Relaxed structures: P63/m Ca5P3O12F(10-11) on R-3c Al2O3(01-12)

1 cell of Ca5P3O12F(10-11) on 4 of Al2O3(01-12), with [1-210] along [2-1-10]; the film is strained by +1.9% and −3.4% in the plane and +0.9% along its normal. The learned potential PET-MAD placed the film on the substrate, for up to three pairs of terminations. DFT then relaxed up to 6 Å on each side of the interface, with the rest of the substrate held and the rest of the film rigid, and the same atoms of each slab alone.

The interface (80 Al, 40 Ca, 8 F, 216 O and 24 P atoms), relaxed in r2SCAN+rVV10:
368
Lattice="-9.4981 0 0 -4.7491 -10.229 0 0 0 51.84" pbc="T T F"
O -11.106 -9.212 6.532
O -6.357 -9.212 6.532
O -10.264 -6.654 6.534
O -5.515 -6.654 6.534
O -11.106 -4.097 6.532
O -6.357 -4.097 6.532
O -5.515 -1.54 6.534
O -0.766 -1.54 6.534
Al -9.633 -10.106 6.941
Al -4.884 -10.106 6.941
Al -11.737 -7.549 6.941
Al -6.988 -7.549 6.941
Al -9.633 -4.992 6.941
Al -4.884 -4.992 6.941
Al -6.988 -2.434 6.941
Al -2.239 -2.434 6.941
O -13.317 -8.632 7.447
O -8.568 -8.632 7.447
O -8.053 -6.075 7.447
O -3.304 -6.075 7.447
O -8.568 -3.517 7.447
O -3.819 -3.517 7.447
O -8.053 -0.961 7.447
O -3.304 -0.961 7.447
Al -11.89 -9.755 8.222
Al -7.141 -9.755 8.222
Al -9.48 -7.197 8.223
Al -4.731 -7.197 8.223
Al -7.141 -4.64 8.222
Al -2.392 -4.64 8.222
Al -9.48 -2.083 8.223
Al -4.731 -2.083 8.223
O -11.137 -7.938 8.671
O -6.388 -7.938 8.671
O -10.233 -5.38 8.672
O -5.484 -5.38 8.672
O -6.388 -2.823 8.671
O -1.639 -2.823 8.671
O -5.484 -0.265 8.672
O -0.735 -0.265 8.672
O -12.609 -9.668 9.948
O -7.86 -9.668 9.948
O -8.762 -7.111 9.948
O -4.013 -7.111 9.948
O -7.86 -4.553 9.948
O -3.111 -4.553 9.948
O -8.762 -1.997 9.948
O -4.013 -1.997 9.948
Al -11.872 -7.881 10.334
Al -7.122 -7.881 10.334
Al -9.499 -5.324 10.335
Al -4.75 -5.324 10.335
Al -7.122 -2.767 10.334
Al -2.373 -2.767 10.334
Al -9.499 -0.209 10.335
Al -4.75 -0.209 10.335
O -10.418 -8.996 11.042
O -5.669 -8.996 11.042
O -10.953 -6.438 11.042
O -6.203 -6.438 11.042
O -10.418 -3.881 11.042
O -5.669 -3.881 11.042
O -6.203 -1.324 11.042
O -1.454 -1.324 11.042
Al -11.873 -10.111 11.75
Al -7.124 -10.111 11.75
Al -9.498 -7.553 11.75
Al -4.749 -7.553 11.75
Al -7.124 -4.996 11.75
Al -2.375 -4.996 11.75
Al -9.498 -2.439 11.75
Al -4.749 -2.439 11.75
O -12.6 -8.32 12.105
O -7.851 -8.32 12.105
O -8.771 -5.763 12.105
O -4.022 -5.763 12.105
O -7.851 -3.206 12.105
O -3.102 -3.206 12.105
O -8.771 -0.649 12.105
O -4.022 -0.649 12.105
O -11.145 -10.023 13.45
O -6.396 -10.023 13.45
O -10.225 -7.466 13.45
O -5.476 -7.466 13.45
O -11.145 -4.909 13.45
O -6.396 -4.909 13.45
O -10.225 -2.352 13.45
O -5.476 -2.352 13.45
Al -11.873 -8.233 13.806
Al -7.124 -8.233 13.806
Al -9.498 -5.676 13.806
Al -4.749 -5.676 13.806
Al -7.124 -3.119 13.806
Al -2.375 -3.119 13.806
Al -9.498 -0.561 13.806
Al -4.749 -0.561 13.806
O -13.327 -9.348 14.514
O -8.578 -9.348 14.514
O -8.044 -6.791 14.514
O -3.295 -6.791 14.514
O -8.578 -4.234 14.514
O -3.829 -4.234 14.514
O -8.044 -1.676 14.514
O -3.295 -1.676 14.514
Al -9.498 -7.906 15.222
Al -4.749 -7.906 15.222
Al -11.873 -5.348 15.222
Al -7.124 -5.348 15.222
Al -9.498 -2.791 15.222
Al -4.749 -2.791 15.222
Al -7.124 -0.234 15.222
Al -2.374 -0.234 15.222
O -11.145 -8.673 15.577
O -6.396 -8.673 15.577
O -10.225 -6.116 15.577
O -5.476 -6.116 15.577
O -11.145 -3.558 15.577
O -6.396 -3.558 15.577
O -5.476 -1.001 15.577
O -0.727 -1.001 15.577
O -8.771 -7.818 16.922
O -4.022 -7.818 16.922
O -7.851 -5.261 16.922
O -3.102 -5.261 16.922
O -8.771 -2.704 16.922
O -4.022 -2.704 16.922
O -7.851 -0.147 16.922
O -3.102 -0.147 16.922
Al -11.873 -8.586 17.277
Al -7.124 -8.586 17.277
Al -9.498 -6.028 17.277
Al -4.749 -6.028 17.277
Al -7.124 -3.471 17.277
Al -2.375 -3.471 17.277
Al -9.498 -0.914 17.277
Al -4.749 -0.914 17.277
O -10.418 -9.699 17.956
O -5.675 -9.715 17.971
O -10.947 -7.139 17.976
O -6.2 -7.141 17.972
O -10.415 -4.584 17.983
O -5.673 -4.583 17.975
O -6.21 -2.029 17.963
O -1.457 -2.037 17.992
Al -9.494 -8.277 18.667
Al -4.747 -8.276 18.664
Al -11.856 -5.7 18.682
Al -7.113 -5.687 18.7
Al -9.494 -3.143 18.702
Al -4.764 -3.128 18.691
Al -7.127 -0.596 18.689
Al -2.379 -0.598 18.712
O -12.61 -9.037 19.058
O -7.856 -9.04 19.064
O -8.75 -6.47 19.069
O -4.002 -6.461 19.063
O -7.862 -3.914 19.113
O -3.121 -3.919 19.055
O -8.784 -1.364 19.087
O -4.019 -1.353 19.085
O -5.496 -8.271 20.296
O -10.215 -8.206 20.328
O -6.418 -0.512 20.34
O -11.104 -5.593 20.371
O -6.375 -5.628 20.365
O -10.294 -3.084 20.387
O -5.45 -3.061 20.354
O -1.656 -0.54 20.432
Al -2.482 -3.792 20.748
Al -11.852 -9.034 20.776
Al -7.143 -8.974 20.773
Al -9.443 -6.407 20.767
Al -4.694 -6.329 20.756
Al -7.039 -3.786 20.844
Al -9.482 -1.252 20.812
Al -4.831 -1.307 20.817
O -12.735 -7.536 21.465
O -13.332 -10.079 21.595
O -8.56 -10.055 21.563
O -8.031 -7.536 21.556
O -3.736 -4.935 21.601
O -8.103 -2.413 21.573
O -3.299 -2.406 21.613
O -8.571 -4.987 21.662
Al -9.638 -8.629 22.037
Al -4.811 -8.579 21.959
Al -11.765 -6.057 22.037
Al -9.625 -3.473 22.022
Al -6.9 -6.048 22.146
Al -2.353 -0.931 22.244
O -5.381 -6.943 22.326
O -10.26 -6.943 22.433
Al -4.789 -3.388 22.444
Al -7.097 -0.907 22.431
O -11.118 -9.449 22.495
O -6.303 -4.321 22.489
O -5.548 -1.741 22.481
O -6.288 -9.442 22.585
O -10.289 -1.835 22.612
O -10.976 -4.464 22.743
O -7.149 -6.408 23.924
Ca -9.338 -5.711 24.023
O -3.056 -0.84 24.048
F -7.822 -1.223 24.071
O -4.188 -3.126 24.25
O -4.614 -5.727 24.547
Ca -7.221 -8.879 24.596
Ca -9.92 -1.668 24.916
O -9.152 -7.849 24.975
P -6.005 -6.086 24.962
P -3.693 -1.872 25.015
O -11.239 -6.553 25.201
Ca -2.882 -4.695 25.523
O -9.517 -3.999 25.49
O -11.267 -8.992 25.844
P -10.447 -7.72 25.797
O -5.929 -7.424 25.754
O -6.695 -5.082 25.88
O -2.509 -2.369 25.886
O -4.783 -1.323 25.936
O -5.575 -10.043 26.267
Ca -6.398 -2.976 26.392
Ca -3.896 -8.306 26.549
P -9.485 -3.812 27.029
O -7.794 -9.237 27.103
O -9.2 -2.306 27.193
O -10.008 -7.395 27.266
O -4.463 -4.015 27.293
Ca -7.552 -6.79 27.405
P -6.393 -9.685 27.546
O -3.551 -6.323 27.614
O -10.856 -4.263 27.587
Ca -10.02 -9.802 27.769
O -8.408 -4.607 27.759
F -12.321 -9.59 28.112
O -5.659 -8.523 28.239
P -4.387 -5.206 28.277
Ca -2.804 -2.634 28.256
O -1.725 -0.625 28.538
O -6.66 -2.336 28.593
O -5.764 -5.703 28.723
Ca -11.019 -6.163 29.04
Ca -8.733 -0.957 29.059
O -4.465 -1.47 29.448
O -3.553 -4.734 29.491
O -8.389 -6.642 29.55
O -9.396 -8.924 29.899
Ca -7.492 -4.543 29.918
P -5.89 -1.894 29.857
Ca -5.075 -7.584 30.33
F -12.268 -7.634 30.393
O -1.949 -2.587 30.494
O -6.686 -0.729 30.467
P -8.595 -7.785 30.55
O -8.883 -2.692 30.555
O -10.248 -4.783 30.745
O -4.806 -9.932 30.792
Ca -2.754 -0.44 30.812
O -5.873 -3.052 30.873
O -7.23 -8.331 31.033
P -10.213 -3.287 31.083
O -5.588 -5.763 31.633
Ca -11.114 -9.065 31.724
Ca -3.882 -4.029 31.685
O -9.406 -7.333 31.776
P -4.785 -9.808 32.325
O -7.767 -4.764 32.374
O -9.125 -10.043 32.533
O -10.189 -3.163 32.615
Ca -7.493 -2.426 32.592
O -4.754 -8.313 32.664
P -6.402 -5.31 32.856
O -3.562 -2.139 32.946
O -8.298 -0.276 32.915
O -1.364 -0.176 32.852
F -2.729 -5.463 33.018
Ca -9.922 -5.512 33.076
Ca -7.501 -8.551 33.487
O -5.603 -4.169 33.507
P -4.358 -0.971 33.551
O -11.439 -8.304 33.903
O -6.607 -6.451 33.858
O -5.791 -1.378 33.931
Ca -3.952 -6.88 34.3
Ca -1.548 -1.927 34.382
O -9.206 -7.427 34.753
O -8.389 -2.352 34.827
O -3.559 -0.497 34.779
P -10.639 -7.833 35.133
O -9.396 -4.634 35.175
Ca -7.492 -0.254 35.194
Ca -5.075 -3.295 35.606
O -11.435 -6.668 35.743
F -2.77 -3.344 35.669
O -4.134 -8.631 35.831
O -6.698 -8.527 35.77
P -8.595 -3.495 35.827
O -0.749 -0.493 36.021
O -10.622 -8.992 36.149
Ca -7.503 -6.379 36.089
O -4.806 -5.642 36.068
O -7.23 -4.041 36.309
P -5.463 -9.226 36.359
O -5.588 -1.473 36.909
Ca -8.631 -9.968 36.962
Ca -11.114 -4.775 37.001
O -9.406 -3.043 37.052
P -4.785 -5.519 37.601
O -7.767 -0.474 37.65
O -9.125 -5.753 37.809
O -5.44 -9.102 37.892
Ca -12.242 -8.365 37.868
O -4.754 -4.023 37.941
O -6.113 -6.115 38.129
P -6.402 -1.02 38.133
O -8.311 -8.078 38.222
O -3.549 -6.216 38.192
F -2.729 -1.173 38.294
Ca -9.922 -1.222 38.352
O -10.352 -10.108 38.783
P -9.107 -6.91 38.827
Ca -7.501 -4.261 38.763
O -6.607 -2.162 39.134
O -10.541 -7.317 39.207
O -1.941 -4.014 39.18
Ca -3.975 -2.563 39.551
Ca -6.32 -7.873 39.692
O -9.203 -3.107 39.955
O -13.252 -8.261 40.097
O -8.336 -6.449 40.085
Ca -12.202 -6.165 40.389
P -10.601 -3.563 40.382
O -9.42 -0.351 40.465
Ca -9.848 -9.243 40.948
O -4.162 -4.4 40.86
P -13.431 -9.397 41.114
F -7.519 -9.303 41.065
O -6.686 -4.154 41.138
O -1.896 -2.428 41.051
O -4.926 -1.378 41.302
O -5.642 -6.377 41.39
O -10.547 -4.738 41.37
Ca -7.559 -2.046 41.36
O -12.053 -9.882 41.608
P -5.417 -4.865 41.601
O -4.817 -8.946 42.302
O -10.39 -7.488 42.323
Ca -1.618 -0.627 42.347
Ca -8.752 -5.773 42.388
O -3.047 -6.286 42.665
P -4.8 -1.291 42.846
O -5.107 -4.653 43.119
Ca -2.549 -3.989 43.109
O -9.659 -10.039 43.234
O -8.533 -3.62 43.206
O -8.979 -1.184 43.209
O -3.498 -1.901 43.33
P -11.332 -6.931 43.417
O -6.07 -1.972 43.441
Ca -5.001 -7.057 43.451
Ca -11.909 -10.179 43.965
F -7.066 -6.163 44.103
O -10.595 -5.79 44.107
P -9.156 -2.47 44.081
O -11.997 -7.979 44.333
O -10.632 -2.667 44.3
Ca -6.728 -3.882 44.484
O -8.24 -2.329 45.307

The strained slab of P63/m Ca5P3O12F(10-11) alone (40 Ca, 8 F, 96 O and 24 P atoms), relaxed in r2SCAN+rVV10:
168
Lattice="-9.4981 0 0 -4.7491 -10.229 0 0 0 35.84" pbc="T T F"
O -6.739 -6.426 6.948
Ca -8.277 -4.912 7.76
O -3.036 -0.832 7.923
O -4.369 -6.124 8.004
P -5.849 -6.319 8.19
O -4.417 -3.026 8.182
F -7.918 -2.646 8.193
Ca -7.851 -8.862 8.285
O -8.931 -6.831 8.808
Ca -9.992 -1.751 8.804
O -11.502 -6.912 8.94
P -3.675 -1.878 8.853
O -10.081 -8.994 9.029
O -6.036 -7.62 9.035
O -6.489 -5.191 9.083
O -9.887 -4.152 9.145
Ca -2.931 -4.819 9.188
P -10.196 -7.514 9.415
O -2.45 -2.513 9.591
O -5.427 -10.086 9.95
Ca -3.898 -8.16 9.919
Ca -6.239 -3.04 9.885
O -4.602 -1.321 9.96
O -7.693 -9.149 10.634
P -9.593 -3.933 10.662
Ca -7.454 -6.754 10.894
O -4.431 -4.062 10.926
O -9.379 -2.421 10.876
O -10.053 -7.419 10.956
P -6.315 -9.631 11.133
O -8.332 -4.645 11.142
F -12.226 -9.707 11.203
O -3.589 -6.372 11.237
Ca -9.896 -9.785 11.315
O -10.858 -4.402 11.39
O -5.582 -8.44 11.775
P -4.392 -5.242 11.909
Ca -2.797 -2.625 11.873
O -6.665 -2.349 12.168
O -1.746 -0.532 12.155
O -5.801 -5.699 12.298
Ca -8.674 -0.927 12.572
Ca -11.022 -6.242 12.716
O -8.392 -6.639 13.122
O -3.58 -4.812 13.139
O -4.46 -1.472 13.058
P -5.893 -1.891 13.428
O -9.399 -8.921 13.47
Ca -7.495 -4.541 13.489
Ca -5.078 -7.582 13.901
F -12.271 -7.631 13.964
O -6.689 -0.726 14.038
P -8.598 -7.782 14.121
O -8.886 -2.689 14.126
O -1.952 -2.585 14.065
O -10.25 -4.78 14.316
O -4.809 -9.93 14.363
O -5.875 -3.05 14.444
Ca -2.756 -0.437 14.384
O -7.233 -8.329 14.604
P -10.215 -3.285 14.654
O -5.591 -5.76 15.204
Ca -11.117 -9.062 15.296
O -9.409 -7.33 15.347
Ca -3.885 -4.026 15.257
P -4.787 -9.806 15.896
O -7.77 -4.761 15.945
O -9.128 -10.04 16.104
O -4.757 -8.31 16.235
O -10.191 -3.16 16.187
Ca -7.496 -2.423 16.163
P -6.404 -5.307 16.427
O -1.367 -0.173 16.424
O -3.565 -2.136 16.517
O -8.301 -0.274 16.486
Ca -9.925 -5.509 16.647
F -2.732 -5.46 16.589
Ca -7.504 -8.548 17.058
O -5.606 -4.166 17.078
P -4.361 -0.968 17.122
O -6.61 -6.449 17.429
O -11.442 -8.302 17.474
O -5.794 -1.375 17.502
Ca -3.954 -6.878 17.871
Ca -1.55 -1.924 17.953
O -9.208 -7.424 18.325
O -8.392 -2.35 18.398
O -3.561 -0.494 18.351
P -10.642 -7.83 18.704
O -9.399 -4.632 18.747
Ca -7.495 -0.251 18.765
Ca -5.078 -3.292 19.178
F -2.772 -3.341 19.241
O -6.701 -8.524 19.341
O -11.438 -6.665 19.314
O -4.137 -8.628 19.402
P -8.598 -3.493 19.398
O -4.809 -5.64 19.639
O -0.752 -0.49 19.593
O -10.624 -8.989 19.72
Ca -7.505 -6.376 19.66
P -5.466 -9.224 19.93
O -7.232 -4.039 19.881
Ca -8.634 -9.965 20.533
O -5.591 -1.47 20.481
Ca -11.117 -4.772 20.572
O -9.409 -3.04 20.623
P -4.787 -5.516 21.172
O -7.77 -0.472 21.221
Ca -12.245 -8.363 21.44
O -9.128 -5.751 21.381
O -5.442 -9.099 21.463
O -4.757 -4.021 21.512
O -6.116 -6.112 21.7
P -6.404 -1.018 21.704
O -8.313 -8.075 21.793
O -3.552 -6.213 21.763
Ca -9.925 -1.219 21.924
F -2.732 -1.17 21.866
Ca -7.504 -4.259 22.334
O -10.355 -10.105 22.354
P -9.11 -6.907 22.399
O -6.61 -2.159 22.706
O -10.543 -7.314 22.779
O -1.943 -4.012 22.751
Ca -3.978 -2.56 23.122
Ca -6.323 -7.871 23.263
O -9.205 -3.105 23.526
O -13.254 -8.258 23.668
O -8.338 -6.446 23.656
Ca -12.205 -6.162 23.96
P -10.604 -3.561 23.954
O -9.423 -0.348 24.036
O -4.165 -4.397 24.431
Ca -9.851 -9.24 24.519
F -7.521 -9.3 24.636
O -1.899 -2.425 24.622
P -13.433 -9.395 24.685
O -6.689 -4.151 24.709
O -10.549 -4.736 24.941
Ca -7.561 -2.043 24.931
O -4.928 -1.376 24.873
O -5.644 -6.374 24.961
O -12.055 -9.88 25.179
P -5.419 -4.863 25.173
O -4.819 -8.943 25.873
O -10.392 -7.486 25.894
Ca -1.621 -0.625 25.918
Ca -8.755 -5.771 25.96
O -3.05 -6.284 26.237
P -4.802 -1.288 26.417
O -5.11 -4.65 26.691
Ca -2.551 -3.986 26.681
O -9.662 -10.037 26.805
O -8.536 -3.617 26.777
O -8.981 -1.182 26.781
O -3.501 -1.899 26.901
Ca -5.003 -7.054 27.022
P -11.335 -6.928 26.988
O -6.073 -1.969 27.012
Ca -11.912 -10.176 27.537
F -7.068 -6.16 27.674
O -10.598 -5.787 27.678
P -9.159 -2.467 27.652
O -11.999 -7.976 27.904
O -10.634 -2.664 27.871
Ca -6.73 -3.879 28.055
O -8.243 -2.327 28.878
